Relaxed structures from a DFT study of these cases:
- Mo(C6H6)2 adsorbed on a full inhibitor layer of acetic acid (bound by AcOH + NH2* → C2H3O2* + NH3; 4.3 per nm²) on amorphous Si3N4 with 4.3 NH2 and 4.3 NH per nm²
- the reaction [C2H3O2]* + Mo(C6H6)2 → [C2H3O2]Mo(C6H6)* + C6H6 at a full inhibitor layer of acetic acid (bound by AcOH + NH2* → C2H3O2* + NH3; 4.3 per nm²) on amorphous Si3N4 with 4.3 NH2 and 4.3 NH per nm²
- the reaction Mo(C6H6)2 → Mo(C6H6)* + C6H6 at a full inhibitor layer of acetic acid (bound by AcOH + NH2* → C2H3O2* + NH3; 4.3 per nm²) on amorphous Si3N4 with 4.3 NH2 and 4.3 NH per nm²
- Mo(C6H6)2 adsorbed on a full inhibitor layer of acetic acid (bound by AcOH + NH2* → C2H3O2* + NH3; 4.3 per nm²), less one molecule per cell, on amorphous Si3N4 with 4.3 NH2 and 4.3 NH per nm²
- the reaction [C2H3O2]* + Mo(C6H6)2 → [C2H3O2]Mo(C6H6)* + C6H6 at a full inhibitor layer of acetic acid (bound by AcOH + NH2* → C2H3O2* + NH3; 4.3 per nm²), less one molecule per cell, on amorphous Si3N4 with 4.3 NH2 and 4.3 NH per nm²
- the reaction Mo(C6H6)2 → Mo(C6H6)* + C6H6 at a full inhibitor layer of acetic acid (bound by AcOH + NH2* → C2H3O2* + NH3; 4.3 per nm²), less one molecule per cell, on amorphous Si3N4 with 4.3 NH2 and 4.3 NH per nm²

They can include metastable forms and reference structures, such as a clean host or a free molecule. Learned potentials proposed many of the starting structures, and made any amorphous part.

A slab (C22H45MoN41O10Si31), relaxed in r2SCAN+rVV10 with the first 39 atoms held:
150
Lattice="10.7284 0 0 0.5929 10.8538 0 0 0 27.5" pbc="T T F"
H 2.188 4.547 6
H 5.754 2.33 6.18
H 10.494 4.261 6.169
H 3.997 7.335 6.398
H 6.981 8.052 6.417
H 3.483 2.948 6.589
H 6.258 10.457 6.727
H 5.228 4.859 6.786
Si 1.007 4.577 6.898
H 1.956 8.568 7.009
H 10.335 1.802 7.178
N 3.734 6.919 7.282
Si 5.192 1.868 7.478
N 3.711 2.662 7.536
N 8.811 6.255 7.483
H 2.967 10.382 7.474
N 5.474 0.144 7.553
H 8.732 0.884 7.605
H 11.187 8.916 7.608
N 0.959 6.191 7.706
Si 7.428 7.49 7.714
N 8.138 0.096 7.828
Si 4.791 5.75 7.882
Si 2.231 7.385 7.867
N 10.335 8.554 8.019
N 1.193 3.546 8.275
Si 10.277 6.88 8.401
N 3.258 10.443 8.433
Si 10.619 2.415 8.501
N 6.178 6.616 8.522
Si 6.697 0.455 8.707
N 6.376 2.136 8.839
Si 2.889 3.427 8.774
Si 9.291 9.658 8.783
Si 8.696 4.95 8.914
N 7.897 8.588 8.904
N 9.094 3.269 8.985
N 3.942 4.813 9.137
N 2.371 7.853 9.543
Si 2.261 0.793 9.615
N 0.542 1.146 9.57
Si 3.479 9.258 9.64
Si 7.486 3.042 9.828
N 9.803 5.962 9.78
N 7.266 4.748 9.873
N 3.087 2.259 9.981
N 4.978 8.634 10.006
Si 6.627 8.93 10.027
Si 6.412 6.202 10.22
N 7.113 10.534 10.344
N 9.657 10.514 10.302
Si 3.925 5.084 10.83
N 3.404 10.559 10.817
Si 10.526 0.262 10.901
Si 1.982 7.079 11.115
N 6.985 7.622 11.138
N 5.003 6.282 11.232
N 2.298 5.342 11.275
Si 10.045 5.749 11.433
N 7.753 2.497 11.464
Si 8.442 10.293 11.497
Si 3.647 2.449 11.6
N 4.645 3.791 11.648
Si 4.746 7.942 11.646
N 0.979 9.698 11.642
N 10.511 4.111 11.818
N 0.393 7.048 11.758
N 4.747 1.253 12.123
N 3.059 8.015 12.139
Si 9.412 2.765 12.248
N 10.437 1.364 12.267
Si 1.441 4.23 12.323
N 8.994 8.831 12.315
Si 4.374 10.707 12.258
N 8.663 5.956 12.416
Si 10.666 8.564 12.448
Si 6.431 1.695 12.459
N 2.186 2.687 12.52
Si 7.974 7.488 12.505
H 4.837 4.117 12.594
N 5.229 9.277 12.658
N 7.288 0.283 12.857
Si 2.159 9.369 12.879
Si 1.238 1.41 13.229
H 6.055 9.398 13.225
N 2.365 0.019 13.342
H 8.717 5.404 13.264
H 7.784 0.237 13.742
O 9.001 3.219 13.792
O 6.239 2.643 13.863
O 1.351 4.899 13.88
N 0.88 8.795 13.882
O 7.203 7.512 14.02
O 3.568 5.174 14.131
C 2.443 5.228 14.583
H 0.917 8.123 14.633
O 0.67 1.671 14.738
O 5.12 1.012 14.896
C 5.555 2.162 14.903
O 9.234 7.27 14.945
C 8.795 2.744 15.033
H 3.249 8.216 14.993
C 8.029 7.299 15.079
O 8.5 1.606 15.291
O 2.795 2.149 15.405
H 5.599 8.754 15.438
H 4.93 4.028 15.679
C 1.621 1.692 15.805
H 9.805 4.44 15.846
H 8.06 4.547 15.83
C 3.489 8.884 15.811
Mo 3.242 0.219 15.863
C 5.411 3.113 16.032
C 8.894 3.867 16.019
C 2.132 5.638 15.988
H 1.149 6.104 16.066
C 4.853 9.096 16.14
H 6.374 6.6 16.266
H 6.403 3.371 16.401
H 2.909 6.297 16.366
C 7.338 7.092 16.383
H 1.439 9.388 16.372
H 2.125 4.725 16.591
C 2.485 9.466 16.641
H 4.819 2.656 16.82
H 7.144 8.06 16.849
H 0.597 3.251 16.852
C 0.981 2.245 17.041
H 8.842 3.502 17.041
H 7.99 6.533 17.05
C 5.214 9.979 17.193
H 6.248 10.297 17.28
H 0.14 1.622 17.351
C 2.863 10.328 17.709
H 1.714 2.291 17.847
C 4.227 10.638 17.991
H 4.08 4.787 18.207
H 1.494 -0.001 18.251
H 3.86 7.247 18.504
C 4.864 5.349 18.701
H 3.912 0.401 18.835
C 4.735 6.723 18.873
H 6.098 3.62 19.033
C 6.001 4.692 19.163
C 5.741 7.438 19.514
H 5.637 8.509 19.64
C 7.008 5.408 19.8
C 6.876 6.782 19.977
H 7.891 4.897 20.164
H 7.659 7.341 20.476

A slab (C16H39MoN41O10Si31), relaxed in r2SCAN+rVV10 with the first 39 atoms held:
138
Lattice="10.7284 0 0 0.5929 10.8538 0 0 0 27.5" pbc="T T F"
H 2.188 4.547 6
H 5.754 2.33 6.18
H 10.494 4.261 6.169
H 3.997 7.335 6.398
H 6.981 8.052 6.417
H 3.483 2.948 6.589
H 6.258 10.457 6.727
H 5.228 4.859 6.786
Si 1.007 4.577 6.898
H 1.956 8.568 7.009
H 10.335 1.802 7.178
N 3.734 6.919 7.282
Si 5.192 1.868 7.478
N 3.711 2.662 7.536
N 8.811 6.255 7.483
H 2.967 10.382 7.474
N 5.474 0.144 7.553
H 8.732 0.884 7.605
H 11.187 8.916 7.608
N 0.959 6.191 7.706
Si 7.428 7.49 7.714
N 8.138 0.096 7.828
Si 4.791 5.75 7.882
Si 2.231 7.385 7.867
N 10.335 8.554 8.019
N 1.193 3.546 8.275
Si 10.277 6.88 8.401
N 3.258 10.443 8.433
Si 10.619 2.415 8.501
N 6.178 6.616 8.522
Si 6.697 0.455 8.707
N 6.376 2.136 8.839
Si 2.889 3.427 8.774
Si 9.291 9.658 8.783
Si 8.696 4.95 8.914
N 7.897 8.588 8.904
N 9.094 3.269 8.985
N 3.942 4.813 9.137
N 2.371 7.853 9.543
Si 2.269 0.792 9.62
N 0.544 1.14 9.569
Si 3.492 9.258 9.635
Si 7.499 3.035 9.824
N 9.8 5.964 9.779
N 7.267 4.741 9.872
N 3.082 2.265 9.999
N 4.984 8.623 10.02
Si 6.639 8.918 10.045
Si 6.42 6.196 10.22
N 9.634 10.525 10.31
N 7.096 10.534 10.352
Si 3.92 5.092 10.825
N 3.448 10.561 10.806
Si 10.517 0.251 10.888
Si 1.959 7.072 11.105
N 7.032 7.589 11.115
N 5.007 6.28 11.24
N 2.288 5.338 11.27
N 7.8 2.48 11.44
Si 10.029 5.747 11.431
Si 8.416 10.321 11.519
Si 3.658 2.452 11.623
N 4.642 3.795 11.62
Si 4.707 7.931 11.639
N 0.965 9.673 11.602
N 10.51 4.099 11.777
N 11.105 7.046 11.762
N 3.036 7.993 12.138
N 4.745 1.275 12.23
Si 9.426 2.76 12.232
N 10.464 1.353 12.269
Si 1.424 4.23 12.311
N 8.974 8.855 12.339
Si 4.392 10.701 12.273
N 8.666 5.957 12.442
Si 10.644 8.568 12.444
Si 6.451 1.756 12.499
H 4.934 4.108 12.539
Si 7.966 7.494 12.517
N 2.2 2.699 12.561
N 5.273 9.265 12.613
Si 2.143 9.358 12.836
N 7.295 0.334 12.886
Si 1.277 1.373 13.176
H 8.783 5.449 13.31
N 2.931 10.833 13.287
H 5.738 9.189 13.507
O 6.382 2.931 13.647
H 7.813 0.29 13.759
O 9.123 3.221 13.815
O 1.249 4.907 13.86
N 0.872 8.824 13.873
O 7.19 7.532 14.035
O 3.442 5.26 14.132
C 2.309 5.335 14.555
H 0.908 8.172 14.642
O 0.733 1.644 14.741
C 5.944 3.223 14.886
H 5.516 5.308 14.873
O 9.223 7.276 14.947
C 8.971 2.686 15.037
H 7.225 4.902 14.984
C 8.018 7.356 15.098
O 8.565 1.57 15.247
H 7.097 9.929 15.206
C 6.23 4.606 15.315
H 4.717 9.018 15.29
O 5.394 2.393 15.618
O 2.726 1.494 15.706
C 1.507 1.397 15.802
H 9.198 4.687 15.818
C 1.95 5.878 15.905
H 0.92 6.233 15.935
C 9.383 3.654 16.11
C 5.146 9.539 16.141
C 6.49 10.054 16.096
H 10.464 3.563 16.237
H 2.653 6.662 16.185
H 6.153 4.67 16.398
H 6.287 7.171 16.378
C 7.368 7.236 16.435
Mo 4.569 0.816 16.519
H 2.055 5.068 16.633
H 1.091 10.734 16.82
H 7.791 6.366 16.938
C 0.79 0.918 17.011
H 8.889 3.412 17.048
H 7.627 8.117 17.023
H 7.42 0.318 17.159
H 10.592 1.466 17.177
C 7.036 10.708 17.237
H 3.321 9.41 17.306
C 4.36 9.722 17.315
H 1.449 0.955 17.875
C 5.59 0.17 18.333
C 4.841 10.516 18.385
H 5.951 0.805 19.133
H 4.213 10.725 19.242

A slab (C20H44MoN42O8Si31), relaxed in r2SCAN+rVV10 with the first 39 atoms held:
146
Lattice="10.7284 0 0 0.5929 10.8538 0 0 0 27.5" pbc="T T F"
H 2.188 4.547 6
H 5.754 2.33 6.18
H 10.494 4.261 6.169
H 3.997 7.335 6.398
H 6.981 8.052 6.417
H 3.483 2.948 6.589
H 6.258 10.457 6.727
H 5.228 4.859 6.786
Si 1.007 4.577 6.898
H 1.956 8.568 7.009
H 10.335 1.802 7.178
N 3.734 6.919 7.282
Si 5.192 1.868 7.478
N 3.711 2.662 7.536
N 8.811 6.255 7.483
H 2.967 10.382 7.474
N 5.474 0.144 7.553
H 8.732 0.884 7.605
H 11.187 8.916 7.608
N 0.959 6.191 7.706
Si 7.428 7.49 7.714
N 8.138 0.096 7.828
Si 4.791 5.75 7.882
Si 2.231 7.385 7.867
N 10.335 8.554 8.019
N 1.193 3.546 8.275
Si 10.277 6.88 8.401
N 3.258 10.443 8.433
Si 10.619 2.415 8.501
N 6.178 6.616 8.522
Si 6.697 0.455 8.707
N 6.376 2.136 8.839
Si 2.889 3.427 8.774
Si 9.291 9.658 8.783
Si 8.696 4.95 8.914
N 7.897 8.588 8.904
N 9.094 3.269 8.985
N 3.942 4.813 9.137
N 2.371 7.853 9.543
Si 2.249 0.79 9.617
N 0.529 1.13 9.569
Si 3.482 9.261 9.638
Si 7.488 3.038 9.836
N 9.8 5.962 9.78
N 7.272 4.747 9.883
N 3.075 2.259 9.984
N 4.981 8.644 10.026
Si 6.637 8.927 10.037
Si 6.424 6.206 10.215
N 9.659 10.471 10.326
N 7.12 10.533 10.352
Si 3.94 5.09 10.828
N 3.39 10.553 10.818
Si 10.515 0.261 10.921
Si 1.976 7.068 11.101
N 7.034 7.603 11.1
N 5.015 6.29 11.239
N 2.312 5.341 11.272
Si 10.042 5.744 11.436
N 7.745 2.481 11.461
Si 8.438 10.282 11.527
Si 3.664 2.45 11.595
N 4.66 3.791 11.632
Si 4.716 7.944 11.645
N 0.389 7.049 11.732
N 0.927 9.707 11.739
N 10.527 4.106 11.784
N 4.736 1.249 12.144
N 3.041 7.999 12.136
N 10.462 1.386 12.26
Si 9.396 2.79 12.297
Si 1.44 4.228 12.296
Si 4.352 10.71 12.273
N 8.969 8.822 12.414
Si 6.429 1.7 12.471
N 2.22 2.698 12.54
N 8.729 6 12.487
Si 7.929 7.47 12.522
Si 10.647 8.525 12.483
H 4.899 4.094 12.573
N 5.24 9.285 12.631
N 7.332 0.324 12.867
Si 2.148 9.337 12.898
Si 1.258 1.409 13.182
N 2.309 0.004 13.323
H 8.595 5.369 13.27
H 5.734 9.221 13.51
H 7.62 0.076 13.802
O 6.244 2.697 13.824
N 8.99 3.172 13.907
O 1.31 4.867 13.863
O 6.998 7.505 13.92
N 0.954 8.559 13.941
H 8.044 3.397 14.171
H 1.219 7.62 14.238
O 3.511 4.97 14.293
H 9.654 3.745 14.408
O 0.826 2.006 14.708
C 2.367 4.904 14.692
H 8.289 9.45 14.876
O 5.24 1.075 15.022
C 5.665 2.203 14.956
O 7.658 5.664 15.049
C 7.058 6.714 15.027
H 3.89 9.377 15.106
O 10.514 0.114 15.191
C 10.789 1.259 15.508
H 9.787 7.635 15.589
H 5.048 4.061 15.741
H 3.298 7.071 15.847
C 8.675 9.471 15.887
H 5.914 8.251 16.032
C 5.646 3.204 16.06
C 1.951 4.845 16.122
C 3.393 9.226 16.056
H 6.655 3.579 16.243
C 6.299 7.249 16.191
C 9.665 8.504 16.238
H 1.42 3.907 16.277
H 1.257 5.664 16.332
H 2.543 0.493 16.367
H 5.469 6.57 16.399
Mo 1.153 9.093 16.39
H 6.793 0.19 16.509
C 3.007 7.918 16.455
H 9.855 2.836 16.574
C 10.39 1.908 16.785
H 2.813 4.909 16.78
C 8.164 10.349 16.8
C 2.923 10.36 16.762
H 5.231 2.752 16.957
H 6.957 7.244 17.06
H 9.765 1.228 17.358
H 0.554 2.161 17.362
C 10.039 8.39 17.624
C 2.332 7.736 17.697
H 10.388 7.44 18.015
C 2.208 10.189 17.992
H 2.078 6.749 18.057
C 8.587 10.285 18.156
C 1.983 8.878 18.469
H 1.28 0.187 18.57
C 9.469 9.317 18.55
H 7.569 0.11 18.886
H 1.396 8.742 19.369
H 9.715 9.214 19.603

A slab (C20H44MoN42O8Si31), relaxed in r2SCAN+rVV10 with the first 39 atoms held:
146
Lattice="10.7284 0 0 0.5929 10.8538 0 0 0 27.5" pbc="T T F"
H 2.188 4.547 6
H 5.754 2.33 6.18
H 10.494 4.261 6.169
H 3.997 7.335 6.398
H 6.981 8.052 6.417
H 3.483 2.948 6.589
H 6.258 10.457 6.727
H 5.228 4.859 6.786
Si 1.007 4.577 6.898
H 1.956 8.568 7.009
H 10.335 1.802 7.178
N 3.734 6.919 7.282
Si 5.192 1.868 7.478
N 3.711 2.662 7.536
N 8.811 6.255 7.483
H 2.967 10.382 7.474
N 5.474 0.144 7.553
H 8.732 0.884 7.605
H 11.187 8.916 7.608
N 0.959 6.191 7.706
Si 7.428 7.49 7.714
N 8.138 0.096 7.828
Si 4.791 5.75 7.882
Si 2.231 7.385 7.867
N 10.335 8.554 8.019
N 1.193 3.546 8.275
Si 10.277 6.88 8.401
N 3.258 10.443 8.433
Si 10.619 2.415 8.501
N 6.178 6.616 8.522
Si 6.697 0.455 8.707
N 6.376 2.136 8.839
Si 2.889 3.427 8.774
Si 9.291 9.658 8.783
Si 8.696 4.95 8.914
N 7.897 8.588 8.904
N 9.094 3.269 8.985
N 3.942 4.813 9.137
N 2.371 7.853 9.543
Si 2.257 0.795 9.617
N 0.537 1.135 9.563
Si 3.479 9.262 9.637
Si 7.486 3.035 9.839
N 9.803 5.961 9.781
N 7.276 4.747 9.894
N 3.077 2.266 9.997
N 4.979 8.646 10.016
Si 6.633 8.93 10.029
Si 6.421 6.206 10.214
N 7.119 10.534 10.342
N 9.66 10.495 10.313
Si 3.938 5.084 10.832
N 3.397 10.556 10.815
Si 10.518 0.274 10.91
Si 1.98 7.065 11.1
N 7.013 7.611 11.101
N 5.011 6.288 11.232
N 2.31 5.339 11.284
Si 10.041 5.754 11.442
N 7.741 2.464 11.464
Si 8.444 10.298 11.509
Si 3.663 2.454 11.614
N 4.66 3.793 11.647
Si 4.727 7.945 11.633
N 0.392 7.057 11.733
N 0.936 9.715 11.708
N 10.527 4.117 11.798
N 3.048 8.001 12.125
N 4.734 1.25 12.167
N 10.462 1.396 12.249
Si 9.394 2.796 12.294
Si 1.438 4.236 12.323
Si 4.354 10.71 12.271
N 8.973 8.83 12.374
Si 6.436 1.685 12.491
N 8.739 6.033 12.503
Si 7.923 7.497 12.519
Si 10.649 8.545 12.457
N 2.218 2.699 12.567
H 4.917 4.106 12.583
N 5.244 9.288 12.624
N 7.384 0.337 12.872
Si 2.158 9.344 12.868
H 8.409 5.289 13.108
Si 1.25 1.402 13.184
N 2.309 0.003 13.316
H 5.716 9.217 13.515
H 7.955 10.718 13.763
O 6.237 2.642 13.867
N 8.977 3.245 13.883
O 1.314 4.848 13.903
O 7.041 7.62 13.934
N 0.958 8.589 13.914
H 8.022 3.353 14.191
H 1.203 7.649 14.225
O 3.52 5.03 14.282
H 9.606 3.878 14.356
O 6.87 5.468 14.572
O 0.769 1.925 14.72
C 2.396 4.884 14.711
C 6.758 6.639 14.843
H 9.719 6.727 14.781
C 5.735 2.066 14.995
O 10.127 0.203 15.092
O 5.485 0.885 15.056
H 3.795 9.093 15.072
H 9.246 9.177 15.152
C 10.523 1.313 15.4
H 4.961 3.888 15.743
C 9.678 7.137 15.787
H 5.435 7.852 15.99
C 9.637 8.56 15.955
C 3.27 9.107 16.022
H 2.597 0.416 16.082
C 5.557 3.047 16.102
C 2.047 4.684 16.149
H 3.04 6.952 16.085
C 6.297 7.199 16.14
H 1.751 3.639 16.264
Mo 1.03 9.144 16.262
H 6.527 3.47 16.376
H 1.198 5.311 16.428
H 8.915 2.027 16.554
C 10.003 2.06 16.584
H 10.349 3.089 16.616
H 7.094 7.809 16.57
C 2.777 7.882 16.565
C 2.874 10.353 16.561
H 9.514 5.199 16.659
H 2.902 4.891 16.786
C 9.54 6.268 16.845
H 6.038 6.394 16.822
H 5.099 2.556 16.956
C 9.653 9.036 17.321
H 10.323 1.533 17.483
H 9.425 10.081 17.509
C 2.009 7.901 17.771
C 2.112 10.365 17.773
H 1.248 0.452 18.235
C 9.381 6.76 18.161
H 1.619 6.985 18.199
C 9.427 8.114 18.381
C 1.748 9.149 18.399
H 9.205 6.076 18.983
H 1.099 9.176 19.265
H 9.285 8.499 19.385

A slab (C8H32N42O8Si31), relaxed in r2SCAN+rVV10 with the first 39 atoms held:
121
Lattice="10.7284 0 0 0.5929 10.8538 0 0 0 25" pbc="T T F"
H 2.188 4.547 6
H 5.754 2.33 6.18
H 10.494 4.261 6.169
H 3.997 7.335 6.398
H 6.981 8.052 6.418
H 3.483 2.948 6.589
H 6.258 10.457 6.727
H 5.228 4.859 6.786
Si 1.007 4.577 6.898
H 1.956 8.568 7.009
H 10.335 1.802 7.179
N 3.734 6.919 7.282
Si 5.192 1.868 7.478
N 3.711 2.662 7.536
N 8.811 6.255 7.483
H 2.967 10.382 7.474
N 5.474 0.144 7.553
H 8.732 0.884 7.606
H 11.187 8.916 7.608
N 0.959 6.191 7.706
Si 7.428 7.49 7.714
N 8.138 0.096 7.828
Si 4.791 5.75 7.882
Si 2.231 7.385 7.867
N 10.335 8.554 8.019
N 1.193 3.546 8.275
Si 10.277 6.88 8.401
N 3.258 10.443 8.433
Si 10.619 2.415 8.501
N 6.178 6.616 8.522
Si 6.697 0.455 8.707
N 6.376 2.136 8.839
Si 2.889 3.427 8.774
Si 9.291 9.658 8.783
Si 8.696 4.95 8.914
N 7.897 8.588 8.904
N 9.094 3.269 8.985
N 3.942 4.813 9.137
N 2.371 7.853 9.543
Si 2.258 0.796 9.615
N 0.537 1.137 9.564
Si 3.481 9.262 9.638
Si 7.493 3.033 9.832
N 9.799 5.96 9.781
N 7.272 4.741 9.886
N 3.08 2.265 9.996
N 4.979 8.643 10.026
Si 6.638 8.922 10.037
Si 6.423 6.201 10.213
N 7.111 10.533 10.349
N 9.649 10.504 10.317
Si 3.934 5.091 10.828
N 3.408 10.563 10.813
Si 10.523 0.261 10.905
Si 1.963 7.073 11.105
N 7.04 7.591 11.086
N 5.012 6.29 11.237
N 2.306 5.342 11.281
Si 10.03 5.75 11.442
N 7.763 2.457 11.451
Si 8.435 10.313 11.519
Si 3.662 2.452 11.614
N 4.656 3.794 11.635
Si 4.704 7.942 11.637
N 0.952 9.682 11.641
N 11.104 7.054 11.736
N 10.521 4.108 11.788
N 3.036 7.996 12.143
N 4.738 1.258 12.194
N 10.479 1.37 12.263
Si 9.415 2.778 12.287
Si 1.436 4.225 12.299
Si 4.36 10.707 12.268
Si 10.638 8.556 12.449
N 8.956 8.841 12.385
Si 6.446 1.714 12.483
N 8.716 6.003 12.499
Si 7.933 7.482 12.509
N 2.217 2.699 12.563
H 4.919 4.101 12.568
N 5.262 9.285 12.609
N 7.393 0.372 12.888
Si 2.132 9.353 12.863
Si 1.265 1.394 13.204
H 8.587 5.315 13.239
N 2.919 10.838 13.325
H 5.614 9.168 13.548
O 6.272 2.763 13.796
H 7.962 10.746 13.775
N 9.025 3.323 13.863
O 1.274 4.905 13.859
O 6.949 7.533 13.871
N 0.878 8.746 13.881
O 3.464 5.178 14.261
H 9.789 3.755 14.364
H 8.443 2.779 14.478
C 2.308 5.235 14.629
H 0.966 8.068 14.62
O 0.908 1.897 14.761
C 5.85 2.301 14.995
C 7.078 6.916 15.069
O 5.631 1.131 15.206
O 9.923 0.531 15.301
O 8.049 6.281 15.393
H 4.996 6.699 15.392
C 10.685 1.413 15.592
H 4.945 4.095 15.653
C 5.857 7.129 15.91
C 5.722 3.406 15.993
H 6.651 3.979 16.034
C 1.893 5.647 16.011
H 0.88 6.045 16.028
H 5.675 8.198 16.032
H 2.605 6.36 16.422
H 1.912 4.752 16.64
H 10.473 3.196 16.741
C 10.7 2.139 16.906
H 5.986 6.659 16.881
H 5.473 3 16.97
H 0.968 2.088 17.347
H 9.965 1.706 17.578

A slab (C8H32N42O8Si31), relaxed in r2SCAN+rVV10 with the first 39 atoms held:
121
Lattice="10.7284 0 0 0.5929 10.8538 0 0 0 25" pbc="T T F"
H 2.188 4.547 6
H 5.754 2.33 6.18
H 10.494 4.261 6.169
H 3.997 7.335 6.398
H 6.981 8.052 6.418
H 3.483 2.948 6.589
H 6.258 10.457 6.727
H 5.228 4.859 6.786
Si 1.007 4.577 6.898
H 1.956 8.568 7.009
H 10.335 1.802 7.179
N 3.734 6.919 7.282
Si 5.192 1.868 7.478
N 3.711 2.662 7.536
N 8.811 6.255 7.483
H 2.967 10.382 7.474
N 5.474 0.144 7.553
H 8.732 0.884 7.606
H 11.187 8.916 7.608
N 0.959 6.191 7.706
Si 7.428 7.49 7.714
N 8.138 0.096 7.828
Si 4.791 5.75 7.882
Si 2.231 7.385 7.867
N 10.335 8.554 8.019
N 1.193 3.546 8.275
Si 10.277 6.88 8.401
N 3.258 10.443 8.433
Si 10.619 2.415 8.501
N 6.178 6.616 8.522
Si 6.697 0.455 8.707
N 6.376 2.136 8.839
Si 2.889 3.427 8.774
Si 9.291 9.658 8.783
Si 8.696 4.95 8.914
N 7.897 8.588 8.904
N 9.094 3.269 8.985
N 3.942 4.813 9.137
N 2.371 7.853 9.543
Si 2.258 0.795 9.616
N 0.537 1.137 9.564
Si 3.48 9.262 9.638
Si 7.493 3.033 9.832
N 9.8 5.96 9.78
N 7.271 4.741 9.885
N 3.078 2.266 9.996
N 4.979 8.643 10.026
Si 6.638 8.922 10.037
Si 6.423 6.201 10.213
N 7.11 10.532 10.348
N 9.648 10.506 10.317
Si 3.935 5.091 10.828
N 3.407 10.562 10.813
Si 10.522 0.262 10.905
Si 1.964 7.074 11.106
N 7.039 7.592 11.087
N 5.011 6.29 11.236
N 2.307 5.342 11.281
Si 10.032 5.749 11.44
N 7.762 2.457 11.451
Si 8.435 10.314 11.519
Si 3.663 2.452 11.615
N 4.657 3.794 11.635
Si 4.704 7.942 11.637
N 0.952 9.682 11.638
N 11.105 7.054 11.735
N 10.523 4.107 11.788
N 3.036 7.996 12.144
N 4.739 1.257 12.191
N 10.479 1.371 12.264
Si 9.416 2.78 12.287
Si 1.437 4.225 12.3
Si 4.362 10.706 12.268
Si 10.638 8.557 12.447
N 8.955 8.84 12.384
Si 6.446 1.715 12.482
N 8.716 6.002 12.493
Si 7.933 7.481 12.509
N 2.221 2.702 12.569
H 4.917 4.102 12.569
N 5.265 9.283 12.611
N 7.393 0.373 12.888
Si 2.13 9.354 12.862
Si 1.266 1.396 13.207
H 8.591 5.318 13.238
N 2.918 10.839 13.324
H 5.593 9.161 13.558
O 6.265 2.76 13.798
H 7.941 10.737 13.769
N 9.021 3.326 13.859
O 1.271 4.909 13.858
O 6.958 7.521 13.879
N 0.876 8.747 13.879
O 3.461 5.183 14.26
H 9.772 3.772 14.367
H 8.415 2.806 14.471
C 2.304 5.24 14.627
H 0.966 8.074 14.623
O 0.908 1.905 14.761
C 5.819 2.291 14.987
C 7.097 6.878 15.064
O 5.6 1.119 15.187
O 9.938 0.525 15.315
O 8.074 6.242 15.371
H 5.01 6.668 15.382
C 10.682 1.426 15.593
H 4.901 4.082 15.632
C 5.879 7.064 15.914
C 5.667 3.389 15.988
C 1.89 5.652 16.01
H 0.881 6.062 16.024
H 6.597 3.958 16.058
H 5.712 8.129 16.085
H 2.609 6.354 16.427
H 1.893 4.754 16.634
H 10.405 3.227 16.695
C 10.669 2.185 16.889
H 6.004 6.552 16.865
H 5.392 2.975 16.955
H 0.935 2.182 17.337
H 9.945 1.745 17.57
